Relaxed structures from a DFT study of Sb on Cu's site at the 1/2⟨110⟩ edge dislocation in Cu (Fm-3m)

They can include metastable forms and reference structures, such as a clean host or a free molecule. Learned potentials proposed many of the starting structures, and made any amorphous part.

The defect in the dipole's cell (Cu743Sb), relaxed in PBEsol with the first 500 atoms held:
744
Lattice="39.2928 0 0 0.0652 24.6673 2.1821 0 0 8.7284" pbc="T T T"
Cu 5.089 1.185 0.643
Cu 7.713 1.241 0.63
Cu 12.999 1.242 0.629
Cu 15.63 1.194 0.639
Cu 10.354 1.254 0.627
Cu 18.799 7.198 0.646
Cu 26.096 0.787 0.714
Cu 28.706 0.751 0.716
Cu 31.32 0.75 0.717
Cu 33.928 0.782 0.716
Cu 23.487 0.863 0.704
Cu 36.534 0.855 0.705
Cu 20.872 0.974 0.684
Cu 39.145 0.963 0.687
Cu 2.47 1.083 0.664
Cu 18.251 1.096 0.66
Cu 4.413 7.314 0.707
Cu 16.393 7.328 0.745
Cu 6.801 7.376 0.841
Cu 14.007 7.36 0.882
Cu 9.194 7.347 0.952
Cu 11.606 7.337 0.968
Cu 11.69 3.262 1.247
Cu 1.09 3.043 1.344
Cu 19.637 3.057 1.338
Cu 3.714 3.163 1.313
Cu 6.355 3.248 1.277
Cu 14.358 3.248 1.267
Cu 17.007 3.177 1.303
Cu 9.016 3.266 1.251
Cu 35.009 8.998 1.342
Cu 27.433 2.8 1.384
Cu 30.016 2.782 1.385
Cu 32.599 2.797 1.386
Cu 35.184 2.846 1.381
Cu 22.25 2.94 1.364
Cu 24.846 2.852 1.379
Cu 37.776 2.931 1.367
Cu 37.483 9.075 1.36
Cu 0.648 9.191 1.385
Cu 3.089 9.328 1.43
Cu 37.361 15.303 1.44
Cu 5.526 9.432 1.498
Cu 15.269 9.433 1.52
Cu 0.508 15.44 1.487
Cu 2.964 15.559 1.514
Cu 5.437 15.64 1.531
Cu 7.921 15.679 1.546
Cu 12.893 15.679 1.548
Cu 10.399 9.442 1.607
Cu 12.832 9.444 1.587
Cu 7.966 9.455 1.571
Cu 10.407 15.689 1.554
Cu 10.356 5.27 1.825
Cu 13.034 5.269 1.841
Cu 4.961 5.233 1.935
Cu 15.742 5.24 1.909
Cu 7.671 5.276 1.856
Cu 21.044 5.02 2.031
Cu 38.989 5.01 2.039
Cu 2.3 5.124 2.001
Cu 18.425 5.138 1.986
Cu 28.745 4.833 2.072
Cu 31.298 4.831 2.073
Cu 23.625 4.925 2.056
Cu 26.189 4.862 2.068
Cu 33.853 4.858 2.071
Cu 36.414 4.918 2.061
Cu 36.209 11.102 2.103
Cu 38.665 11.208 2.132
Cu 1.818 11.341 2.164
Cu 4.266 11.46 2.203
Cu 6.72 11.522 2.248
Cu 36.041 17.319 2.158
Cu 38.456 17.451 2.243
Cu 32.718 23.4 2.246
Cu 35.344 23.451 2.234
Cu 37.963 23.549 2.213
Cu 1.288 23.669 2.191
Cu 19.561 23.681 2.189
Cu 3.9 23.779 2.171
Cu 16.947 23.789 2.17
Cu 6.506 23.856 2.16
Cu 9.114 23.892 2.158
Cu 11.727 23.894 2.159
Cu 14.338 23.862 2.16
Cu 9.175 11.532 2.286
Cu 11.625 11.528 2.291
Cu 14.078 11.518 2.26
Cu 1.626 17.575 2.27
Cu 4.123 17.67 2.273
Cu 6.636 17.729 2.274
Cu 14.188 17.732 2.275
Cu 9.154 17.755 2.276
Cu 11.671 17.755 2.277
Cu 3.779 1.138 2.835
Cu 6.399 1.22 2.817
Cu 14.316 1.224 2.814
Cu 16.941 1.15 2.831
Cu 9.031 1.251 2.81
Cu 11.678 1.251 2.809
Cu 32.547 6.896 2.782
Cu 35.064 6.934 2.784
Cu 37.572 7.008 2.784
Cu 0.765 7.115 2.794
Cu 3.209 7.248 2.841
Cu 30.013 0.746 2.898
Cu 24.791 0.82 2.893
Cu 27.4 0.765 2.898
Cu 32.625 0.761 2.899
Cu 35.231 0.814 2.894
Cu 22.18 0.915 2.877
Cu 37.838 0.906 2.879
Cu 1.16 1.023 2.858
Cu 19.562 1.036 2.854
Cu 17.591 7.269 2.869
Cu 37.408 13.226 2.871
Cu 0.561 13.357 2.907
Cu 3.01 13.484 2.937
Cu 5.608 7.36 2.953
Cu 15.2 7.36 2.996
Cu 5.47 13.57 2.965
Cu 7.936 13.607 2.993
Cu 10.403 13.612 3.007
Cu 12.869 13.604 2.997
Cu 0.148 19.567 3.039
Cu 2.738 19.674 3.008
Cu 5.306 19.753 2.991
Cu 7.864 19.8 2.985
Cu 10.417 19.815 2.985
Cu 12.971 19.803 2.987
Cu 15.529 19.76 2.993
Cu 12.81 7.347 3.118
Cu 7.995 7.365 3.088
Cu 36.807 19.45 3.092
Cu 10.399 7.336 3.155
Cu 7.683 3.263 3.444
Cu 10.353 3.264 3.428
Cu 13.026 3.259 3.437
Cu 20.946 2.996 3.534
Cu 39.077 2.984 3.539
Cu 2.4 3.104 3.512
Cu 18.324 3.12 3.504
Cu 5.032 3.214 3.477
Cu 15.685 3.222 3.467
Cu 33.767 8.975 3.517
Cu 36.248 9.031 3.533
Cu 26.14 2.821 3.565
Cu 28.725 2.787 3.567
Cu 31.308 2.786 3.568
Cu 33.891 2.817 3.567
Cu 23.549 2.892 3.555
Cu 36.479 2.884 3.558
Cu 38.715 9.129 3.553
Cu 1.87 9.259 3.587
Cu 4.307 9.389 3.643
Cu 36.143 15.245 3.589
Cu 38.58 15.371 3.648
Cu 14.05 9.445 3.74
Cu 16.489 9.4 3.664
Cu 6.747 9.452 3.719
Cu 1.733 15.503 3.684
Cu 4.199 15.605 3.705
Cu 6.678 15.664 3.721
Cu 9.164 15.687 3.733
Cu 11.65 15.686 3.735
Cu 14.135 15.665 3.723
Cu 38.032 21.527 3.731
Cu 1.356 21.648 3.703
Cu 3.956 21.751 3.683
Cu 6.545 21.821 3.673
Cu 14.296 21.827 3.674
Cu 16.885 21.76 3.683
Cu 9.128 21.856 3.671
Cu 11.711 21.858 3.672
Cu 9.183 9.448 3.778
Cu 11.615 9.441 3.786
Cu 35.399 21.422 3.766
Cu 9.018 5.274 4.016
Cu 11.693 5.269 4.009
Cu 17.093 5.196 4.133
Cu 6.315 5.265 4.074
Cu 14.385 5.262 4.051
Cu 24.909 4.889 4.246
Cu 35.132 4.884 4.25
Cu 22.338 4.968 4.228
Cu 37.699 4.961 4.234
Cu 0.993 5.065 4.204
Cu 19.741 5.077 4.194
Cu 3.622 5.183 4.154
Cu 27.468 4.844 4.253
Cu 30.021 4.828 4.255
Cu 32.575 4.841 4.255
Cu 34.978 11.068 4.271
Cu 37.438 11.149 4.3
Cu 0.595 11.273 4.329
Cu 5.203 23.822 4.347
Cu 15.642 23.831 4.346
Cu 7.809 23.879 4.34
Cu 10.42 23.897 4.341
Cu 13.033 23.882 4.341
Cu 3.041 11.406 4.365
Cu 5.492 11.499 4.407
Cu 15.305 11.501 4.418
Cu 37.243 17.382 4.391
Cu 0.389 17.517 4.444
Cu 31.399 23.391 4.43
Cu 34.033 23.419 4.424
Cu 36.653 23.495 4.406
Cu 39.272 23.609 4.384
Cu 2.595 23.727 4.363
Cu 18.253 23.739 4.361
Cu 7.948 11.531 4.452
Cu 10.4 11.53 4.475
Cu 12.851 11.526 4.461
Cu 2.872 17.626 4.455
Cu 5.379 17.704 4.455
Cu 7.895 17.745 4.457
Cu 12.93 17.747 4.459
Cu 10.413 17.758 4.459
Cu 20.872 0.974 5.048
Cu 2.47 1.083 5.029
Cu 18.251 1.096 5.024
Cu 5.089 1.185 5.007
Cu 7.713 1.241 4.994
Cu 12.999 1.242 4.993
Cu 15.63 1.194 5.003
Cu 10.354 1.254 4.991
Cu 31.288 6.888 4.963
Cu 33.806 6.911 4.966
Cu 36.32 6.966 4.966
Cu 38.819 7.058 4.969
Cu 1.993 7.179 4.992
Cu 18.799 7.198 5.011
Cu 36.183 13.174 5.033
Cu 26.096 0.787 5.079
Cu 28.706 0.751 5.08
Cu 31.32 0.75 5.081
Cu 33.928 0.782 5.08
Cu 23.487 0.863 5.068
Cu 36.534 0.855 5.07
Cu 39.145 0.963 5.051
Cu 4.413 7.314 5.071
Cu 16.393 7.328 5.109
Cu 38.631 13.289 5.072
Cu 1.784 13.423 5.105
Cu 4.239 13.533 5.133
Cu 6.801 7.376 5.206
Cu 14.007 7.36 5.246
Cu 6.703 13.594 5.162
Cu 9.17 13.612 5.185
Cu 11.636 13.61 5.187
Cu 14.101 13.593 5.167
Cu 38.132 19.508 5.243
Cu 1.447 19.623 5.204
Cu 4.023 19.717 5.18
Cu 6.586 19.781 5.169
Cu 9.141 19.811 5.166
Cu 11.694 19.812 5.167
Cu 14.249 19.785 5.171
Cu 9.194 7.347 5.316
Cu 11.606 7.337 5.332
Cu 35.464 19.403 5.313
Cu 6.355 3.248 5.641
Cu 14.358 3.248 5.632
Cu 9.016 3.266 5.615
Cu 11.69 3.262 5.612
Cu 27.433 2.8 5.749
Cu 35.184 2.846 5.746
Cu 22.25 2.94 5.728
Cu 24.846 2.852 5.743
Cu 37.776 2.931 5.731
Cu 1.09 3.043 5.708
Cu 19.637 3.057 5.702
Cu 3.714 3.163 5.677
Cu 17.007 3.177 5.668
Cu 35.009 8.998 5.707
Cu 37.483 9.075 5.724
Cu 30.016 2.782 5.75
Cu 32.599 2.797 5.75
Cu 0.648 9.191 5.75
Cu 3.089 9.328 5.794
Cu 37.361 15.303 5.804
Cu 5.526 9.432 5.862
Cu 15.269 9.433 5.884
Cu 7.966 9.455 5.936
Cu 0.508 15.44 5.851
Cu 2.964 15.559 5.878
Cu 5.437 15.64 5.896
Cu 7.921 15.679 5.91
Cu 10.407 15.689 5.918
Cu 12.893 15.679 5.912
Cu 36.717 21.469 5.93
Cu 39.343 21.589 5.898
Cu 2.658 21.703 5.874
Cu 5.251 21.791 5.859
Cu 7.837 21.843 5.854
Cu 13.003 21.847 5.855
Cu 15.589 21.798 5.86
Cu 10.42 21.861 5.854
Cu 10.399 9.442 5.971
Cu 12.832 9.444 5.951
Cu 34.075 21.391 5.966
Cu 7.671 5.276 6.22
Cu 10.356 5.27 6.189
Cu 13.034 5.268 6.205
Cu 18.425 5.138 6.35
Cu 4.961 5.233 6.299
Cu 15.742 5.24 6.273
Cu 28.745 4.833 6.436
Cu 31.298 4.831 6.437
Cu 23.625 4.925 6.421
Cu 26.189 4.862 6.432
Cu 33.853 4.858 6.435
Cu 36.414 4.918 6.425
Cu 21.044 5.02 6.395
Cu 38.989 5.01 6.403
Cu 2.3 5.124 6.365
Cu 36.209 11.102 6.468
Cu 38.665 11.208 6.496
Cu 1.818 11.341 6.528
Cu 36.041 17.319 6.522
Cu 3.9 23.779 6.536
Cu 16.947 23.789 6.534
Cu 6.506 23.856 6.524
Cu 9.114 23.892 6.523
Cu 11.727 23.894 6.523
Cu 14.338 23.862 6.525
Cu 4.266 11.46 6.567
Cu 6.72 11.522 6.612
Cu 9.175 11.532 6.65
Cu 14.078 11.518 6.624
Cu 38.456 17.451 6.607
Cu 1.626 17.575 6.634
Cu 4.123 17.67 6.637
Cu 6.636 17.729 6.638
Cu 14.188 17.732 6.639
Cu 9.154 17.755 6.641
Cu 11.671 17.755 6.642
Cu 32.718 23.4 6.61
Cu 35.344 23.451 6.598
Cu 37.963 23.549 6.577
Cu 1.288 23.669 6.555
Cu 19.561 23.681 6.553
Cu 11.625 11.528 6.655
Cu 32.547 6.896 7.146
Cu 35.064 6.934 7.148
Cu 37.572 7.008 7.148
Cu 22.18 0.915 7.241
Cu 37.838 0.906 7.243
Cu 1.16 1.023 7.222
Cu 19.562 1.036 7.218
Cu 3.779 1.138 7.199
Cu 6.399 1.22 7.181
Cu 14.316 1.224 7.178
Cu 16.941 1.15 7.195
Cu 9.031 1.251 7.173
Cu 11.678 1.251 7.173
Cu 0.765 7.115 7.157
Cu 3.209 7.248 7.204
Cu 17.591 7.269 7.233
Cu 37.408 13.226 7.235
Cu 30.013 0.746 7.262
Cu 24.791 0.82 7.256
Cu 27.4 0.765 7.262
Cu 32.625 0.761 7.263
Cu 35.231 0.814 7.258
Cu 5.608 7.36 7.316
Cu 0.561 13.357 7.271
Cu 3.01 13.484 7.302
Cu 5.47 13.57 7.33
Cu 7.864 19.8 7.349
Cu 10.417 19.815 7.349
Cu 15.2 7.36 7.36
Cu 7.936 13.607 7.357
Cu 10.403 13.612 7.371
Cu 12.869 13.604 7.362
Cu 0.148 19.567 7.403
Cu 2.738 19.674 7.372
Cu 5.306 19.753 7.355
Cu 12.971 19.803 7.351
Cu 15.529 19.76 7.357
Cu 10.399 7.336 7.519
Cu 12.809 7.347 7.482
Cu 7.995 7.365 7.452
Cu 36.807 19.45 7.456
Cu 5.032 3.214 7.841
Cu 15.685 3.222 7.83
Cu 7.683 3.263 7.808
Cu 10.353 3.264 7.792
Cu 13.026 3.259 7.801
Cu 26.14 2.821 7.929
Cu 28.725 2.787 7.931
Cu 31.308 2.786 7.932
Cu 33.891 2.817 7.931
Cu 23.549 2.892 7.919
Cu 36.479 2.884 7.921
Cu 20.946 2.996 7.898
Cu 39.077 2.984 7.902
Cu 2.4 3.104 7.875
Cu 18.324 3.12 7.868
Cu 33.767 8.975 7.881
Cu 36.248 9.031 7.896
Cu 38.715 9.129 7.917
Cu 1.87 9.259 7.951
Cu 4.307 9.389 8.007
Cu 16.489 9.4 8.028
Cu 36.143 15.245 7.954
Cu 38.58 15.371 8.013
Cu 1.733 15.503 8.049
Cu 3.956 21.751 8.048
Cu 6.545 21.821 8.037
Cu 14.296 21.827 8.038
Cu 16.885 21.76 8.048
Cu 9.128 21.856 8.036
Cu 11.711 21.858 8.036
Cu 9.183 9.448 8.142
Cu 14.05 9.445 8.104
Cu 6.747 9.452 8.083
Cu 4.199 15.605 8.07
Cu 6.678 15.664 8.086
Cu 9.164 15.687 8.098
Cu 11.65 15.686 8.099
Cu 14.135 15.665 8.088
Cu 35.399 21.422 8.13
Cu 38.032 21.527 8.095
Cu 1.356 21.648 8.067
Cu 11.615 9.441 8.15
Cu 6.315 5.265 8.438
Cu 9.018 5.274 8.38
Cu 11.693 5.269 8.373
Cu 14.385 5.262 8.414
Cu 3.622 5.183 8.518
Cu 17.093 5.196 8.497
Cu 27.468 4.844 8.616
Cu 30.021 4.828 8.618
Cu 32.575 4.841 8.619
Cu 24.909 4.889 8.609
Cu 35.132 4.884 8.613
Cu 22.338 4.968 8.592
Cu 37.699 4.961 8.597
Cu 0.993 5.065 8.568
Cu 19.741 5.077 8.558
Cu 34.978 11.068 8.635
Cu 37.438 11.149 8.663
Cu 0.595 11.273 8.693
Cu 3.041 11.406 8.729
Cu 39.272 23.609 8.749
Cu 2.595 23.727 8.727
Cu 18.253 23.739 8.725
Cu 5.203 23.822 8.711
Cu 15.642 23.831 8.711
Cu 7.809 23.879 8.705
Cu 10.42 23.897 8.706
Cu 13.033 23.882 8.706
Cu 5.492 11.499 8.771
Cu 7.948 11.531 8.816
Cu 10.4 11.53 8.839
Cu 12.851 11.526 8.825
Cu 15.305 11.501 8.782
Cu 37.243 17.382 8.756
Cu 0.389 17.517 8.809
Cu 2.872 17.626 8.82
Cu 5.379 17.704 8.82
Cu 7.895 17.745 8.822
Cu 12.93 17.747 8.823
Cu 10.413 17.758 8.824
Cu 31.399 23.391 8.795
Cu 34.033 23.419 8.789
Cu 36.653 23.495 8.771
Cu 31.288 6.888 9.327
Cu 33.806 6.911 9.329
Cu 36.32 6.966 9.33
Cu 38.819 7.058 9.332
Cu 1.993 7.179 9.356
Cu 36.183 13.174 9.398
Cu 38.631 13.289 9.437
Cu 1.784 13.423 9.47
Cu 4.239 13.533 9.498
Cu 6.703 13.594 9.527
Cu 9.17 13.612 9.549
Cu 14.101 13.593 9.532
Cu 4.023 19.717 9.545
Cu 6.586 19.781 9.534
Cu 9.141 19.811 9.531
Cu 11.694 19.812 9.532
Cu 14.249 19.785 9.536
Cu 11.636 13.61 9.552
Cu 38.132 19.508 9.608
Cu 1.447 19.623 9.568
Cu 35.464 19.403 9.677
Cu 2.658 21.703 10.239
Cu 5.251 21.791 10.224
Cu 7.837 21.843 10.218
Cu 13.003 21.847 10.22
Cu 15.589 21.798 10.224
Cu 10.42 21.861 10.219
Cu 34.075 21.391 10.331
Cu 36.717 21.469 10.295
Cu 39.343 21.589 10.263
Cu 25.071 8.98 1.35
Cu 27.555 8.952 1.331
Cu 30.039 8.953 1.321
Cu 32.525 8.962 1.328
Cu 22.597 9.067 1.368
Cu 20.145 9.203 1.395
Cu 17.707 9.345 1.447
Sb 25.172 15.225 1.358
Cu 34.929 15.207 1.37
Cu 22.639 15.316 1.439
Cu 20.252 15.448 1.478
Cu 15.367 15.644 1.531
Cu 17.823 15.568 1.508
Cu 28.86 17.317 1.905
Cu 31.269 17.305 1.918
Cu 33.659 17.27 2.022
Cu 26.461 17.388 1.987
Cu 26.348 11.022 2.084
Cu 28.814 11.029 2.052
Cu 31.278 11.032 2.051
Cu 33.745 11.046 2.074
Cu 23.879 11.075 2.114
Cu 21.426 11.211 2.133
Cu 24.006 17.427 2.135
Cu 18.98 11.354 2.166
Cu 16.531 11.467 2.21
Cu 21.607 17.463 2.229
Cu 27.441 23.415 2.246
Cu 24.804 23.468 2.234
Cu 22.18 23.563 2.215
Cu 19.169 17.589 2.269
Cu 16.689 17.68 2.275
Cu 30.083 23.395 2.25
Cu 24.998 6.93 2.787
Cu 27.513 6.894 2.783
Cu 30.029 6.886 2.78
Cu 22.494 7.01 2.789
Cu 20.019 7.129 2.805
Cu 27.611 13.104 2.791
Cu 30.056 13.116 2.761
Cu 32.506 13.113 2.781
Cu 34.958 13.138 2.827
Cu 25.139 13.068 2.879
Cu 22.672 13.219 2.879
Cu 20.232 13.367 2.899
Cu 17.785 13.492 2.932
Cu 15.33 13.571 2.968
Cu 18.098 19.689 3.014
Cu 23.339 19.504 3.127
Cu 20.694 19.584 3.055
Cu 26.05 19.426 3.197
Cu 28.745 19.383 3.221
Cu 31.416 19.373 3.224
Cu 34.111 19.376 3.173
Cu 23.833 9.024 3.543
Cu 26.311 8.967 3.524
Cu 28.794 8.957 3.506
Cu 31.282 8.956 3.504
Cu 28.858 15.207 3.461
Cu 31.282 15.2 3.459
Cu 33.711 15.191 3.514
Cu 21.371 9.139 3.562
Cu 18.925 9.276 3.599
Cu 26.432 15.193 3.58
Cu 23.911 15.258 3.639
Cu 21.482 15.382 3.643
Cu 19.051 15.515 3.679
Cu 16.601 15.613 3.702
Cu 22.102 21.549 3.743
Cu 19.487 21.662 3.706
Cu 27.42 21.402 3.8
Cu 30.083 21.384 3.812
Cu 32.749 21.381 3.799
Cu 24.753 21.454 3.774
Cu 27.647 17.306 4.118
Cu 30.06 17.314 4.082
Cu 32.465 17.284 4.143
Cu 30.045 11.032 4.229
Cu 32.512 11.035 4.242
Cu 25.24 17.316 4.232
Cu 25.113 11.048 4.296
Cu 27.578 11.035 4.25
Cu 22.654 11.151 4.308
Cu 20.202 11.284 4.329
Cu 34.849 17.279 4.275
Cu 17.756 11.417 4.368
Cu 22.828 17.405 4.357
Cu 20.401 17.53 4.439
Cu 26.122 23.434 4.422
Cu 28.759 23.401 4.431
Cu 23.491 23.509 4.409
Cu 20.868 23.623 4.385
Cu 17.935 17.64 4.456
Cu 15.439 17.711 4.458
Cu 31.28 13.112 4.946
Cu 26.255 6.911 4.967
Cu 28.771 6.888 4.962
Cu 23.744 6.968 4.97
Cu 21.252 7.067 4.974
Cu 26.376 13.115 5.007
Cu 28.831 13.116 4.951
Cu 33.731 13.119 4.984
Cu 23.906 13.173 5.048
Cu 21.453 13.293 5.067
Cu 19.01 13.432 5.096
Cu 16.559 13.539 5.132
Cu 19.39 19.639 5.215
Cu 16.81 19.73 5.185
Cu 24.7 19.429 5.333
Cu 22.009 19.523 5.268
Cu 27.416 19.39 5.388
Cu 30.081 19.378 5.409
Cu 32.758 19.368 5.387
Cu 30.068 15.205 5.632
Cu 25.071 8.992 5.719
Cu 27.554 8.961 5.695
Cu 30.04 8.953 5.684
Cu 32.526 8.961 5.691
Cu 22.598 9.077 5.733
Cu 25.175 15.217 5.721
Cu 27.642 15.203 5.664
Cu 32.494 15.19 5.661
Cu 34.927 15.207 5.734
Cu 20.143 9.202 5.758
Cu 17.706 9.343 5.81
Cu 22.704 15.308 5.783
Cu 20.273 15.446 5.841
Cu 15.368 15.644 5.895
Cu 17.83 15.568 5.872
Cu 23.429 21.48 5.937
Cu 20.795 21.6 5.906
Cu 18.183 21.715 5.877
Cu 26.085 21.413 5.962
Cu 28.751 21.393 5.99
Cu 31.417 21.38 5.991
Cu 26.438 17.304 6.335
Cu 28.848 17.315 6.268
Cu 31.262 17.301 6.282
Cu 28.818 11.03 6.414
Cu 31.283 11.028 6.413
Cu 33.747 11.045 6.437
Cu 33.656 17.269 6.386
Cu 26.35 11.041 6.451
Cu 23.879 11.097 6.48
Cu 21.42 11.209 6.495
Cu 18.975 11.35 6.529
Cu 24.035 17.329 6.457
Cu 16.529 11.466 6.574
Cu 21.629 17.453 6.586
Cu 19.179 17.586 6.633
Cu 16.693 17.679 6.639
Cu 27.437 23.411 6.608
Cu 30.081 23.394 6.614
Cu 24.806 23.461 6.596
Cu 22.182 23.558 6.578
Cu 27.514 6.894 7.145
Cu 30.031 6.883 7.143
Cu 27.614 13.109 7.148
Cu 30.063 13.111 7.122
Cu 32.508 13.11 7.144
Cu 24.998 6.931 7.15
Cu 22.493 7.01 7.152
Cu 20.018 7.125 7.168
Cu 25.143 13.128 7.191
Cu 34.959 13.138 7.191
Cu 22.67 13.217 7.229
Cu 20.225 13.359 7.262
Cu 17.783 13.49 7.295
Cu 15.329 13.571 7.331
Cu 20.7 19.575 7.419
Cu 18.1 19.686 7.379
Cu 26.084 19.423 7.533
Cu 34.112 19.375 7.536
Cu 23.365 19.455 7.477
Cu 28.759 19.39 7.584
Cu 31.418 19.371 7.587
Cu 26.434 15.212 7.804
Cu 28.861 15.204 7.815
Cu 31.283 15.196 7.82
Cu 28.8 8.949 7.867
Cu 23.831 9.021 7.904
Cu 26.313 8.964 7.886
Cu 31.284 8.954 7.868
Cu 21.365 9.129 7.922
Cu 33.71 15.189 7.877
Cu 23.916 15.254 7.866
Cu 18.923 9.273 7.963
Cu 21.486 15.368 7.995
Cu 19.052 15.51 8.038
Cu 16.601 15.611 8.066
Cu 24.757 21.444 8.132
Cu 22.116 21.53 8.1
Cu 19.489 21.658 8.071
Cu 27.421 21.408 8.163
Cu 30.086 21.387 8.176
Cu 32.75 21.38 8.163
Cu 30.058 17.311 8.446
Cu 27.647 17.322 8.47
Cu 32.464 17.282 8.506
Cu 25.234 17.386 8.542
Cu 25.113 11.039 8.641
Cu 27.593 11.011 8.606
Cu 30.053 11.026 8.592
Cu 32.515 11.033 8.607
Cu 34.848 17.278 8.638
Cu 22.639 11.126 8.663
Cu 20.195 11.278 8.693
Cu 17.753 11.415 8.733
Cu 22.827 17.388 8.716
Cu 20.872 23.617 8.747
Cu 20.407 17.52 8.798
Cu 17.938 17.637 8.819
Cu 15.441 17.711 8.821
Cu 26.12 23.435 8.786
Cu 28.76 23.402 8.795
Cu 23.492 23.507 8.769
Cu 26.256 6.905 9.33
Cu 28.772 6.886 9.326
Cu 23.743 6.963 9.333
Cu 21.251 7.064 9.338
Cu 26.407 13.043 9.335
Cu 28.847 13.106 9.31
Cu 31.288 13.109 9.311
Cu 33.734 13.118 9.348
Cu 23.878 13.096 9.382
Cu 21.442 13.284 9.428
Cu 19.003 13.43 9.461
Cu 16.557 13.538 9.496
Cu 16.813 19.728 9.548
Cu 22.028 19.516 9.628
Cu 19.398 19.633 9.577
Cu 27.42 19.412 9.745
Cu 24.716 19.459 9.698
Cu 30.086 19.38 9.775
Cu 32.76 19.368 9.75
Cu 27.701 15.204 10.013
Cu 30.086 15.204 9.996
Cu 32.5 15.191 10.027
Cu 18.187 21.713 10.239
Cu 26.089 21.428 10.336
Cu 23.429 21.494 10.3
Cu 20.8 21.597 10.266
Cu 28.755 21.396 10.356
Cu 31.42 21.381 10.355
